Relaxed structures: Ta2CrS5Se

In Ta2CrS5Se, one Se atom in 4 was replaced by P or Bi. All runs used one cell of 36 atoms, in which the atoms and the lattice relaxed.

Ta2CrS5Se (Cm), spin-polarized, relaxed in HSE06+D3(BJ):
{"group": "Cm", "cell": {"a": 5.669, "b": 9.793, "c": 6.215, "beta": 107.1}, "sites": [["Cr", "2a", 0.4986, 0.5, 0.9973], ["S", "2a", 0.0873, 0.5, 0.7498], ["S", "4b", 0.0763, 0.1646, 0.7423], ["S", "4b", 0.2402, 0.1636, 0.2544], ["Se", "2a", 0.2581, 0.5, 0.2799], ["Ta", "4b", 0.4921, 0.1684, 0.999]]}

P substituting for Se in Ta2CrS5Se (Cm), 1 in 4, spin-polarized, relaxed in r2SCAN+D3(BJ):
36
Lattice="-4.7222 4.9471 6.1478 -4.7222 -4.9471 6.1478 6.7207 -4.9471 6.1181" pbc="T T T"
S 1.901 -3.331 4.578
S -0.936 -1.63 4.619
Cr 6.704 -4.947 6.12
Ta 3.805 -3.258 6.115
Ta 0.986 -1.676 6.12
Cr -1.85 0 6.129
Ta -1.882 -3.303 6.184
S 1.881 -3.353 7.638
P -0.897 -4.947 7.692
S -3.827 -3.324 7.664
S -0.93 -1.612 7.66
S -0.93 1.612 7.66
S -3.827 3.324 7.664
Se 4.804 -4.947 7.784
Se -3.74 0 7.818
S 0.037 -6.559 10.73
S 0.037 -3.335 10.73
S -2.821 -1.617 10.726
S 2.904 -8.277 10.762
S -2.744 -4.947 10.797
S 2.981 -4.947 10.777
S -5.658 -3.317 10.766
S 2.904 -1.617 10.762
S -5.626 0 10.768
S 0.085 0 10.801
Cr -3.747 0 12.234
Ta 1.929 -6.588 12.26
Cr -0.856 -4.947 12.263
Ta -3.736 -3.271 12.268
Ta 1.929 -3.306 12.26
Ta -0.917 -1.689 12.263
Ta -6.604 -1.644 12.332
S 0.032 -6.557 13.785
S 0.032 -3.338 13.785
S -2.841 -1.594 13.786
Se -2.746 -4.947 13.94

P substituting for Se in Ta2CrS5Se (Cm), 1 in 4, spin-polarized, relaxed in rVV10 (doubtful):
36
Lattice="-4.7492 4.9798 6.1458 -4.7492 -4.9798 6.1458 6.7958 -4.9798 6.1442" pbc="T T T"
S 1.916 -3.362 4.588
S -0.948 -1.625 4.606
Cr -4.744 -4.98 6.146
Ta 3.858 -3.269 6.127
Ta 0.991 -1.648 6.13
Cr -1.816 0 6.143
Ta -1.901 -3.323 6.179
P -0.851 -4.98 7.704
S -3.857 -3.367 7.693
S 1.91 -3.368 7.668
S -0.943 -1.611 7.686
S -0.943 1.611 7.686
S -3.857 3.367 7.693
Se 4.88 -4.98 7.827
Se -3.748 0 7.836
S 0.064 -6.574 10.728
S 0.064 -3.386 10.728
S -2.834 -1.618 10.734
S 2.949 -8.35 10.752
S -2.702 -4.98 10.772
S 3.057 -4.98 10.803
S -5.697 -3.355 10.752
S 2.949 -1.61 10.752
S -5.63 0 10.756
S 0.14 0 10.806
Ta 1.996 -6.66 12.28
Cr -0.869 -4.98 12.278
Ta -3.758 -3.332 12.276
Ta 1.996 -3.3 12.28
Ta -6.65 -1.657 12.325
Ta -0.892 -1.711 12.273
Cr -3.765 0 12.276
S 0.058 -6.581 13.817
S 0.058 -3.379 13.817
S -2.839 -1.612 13.814
Se -2.711 -4.98 14
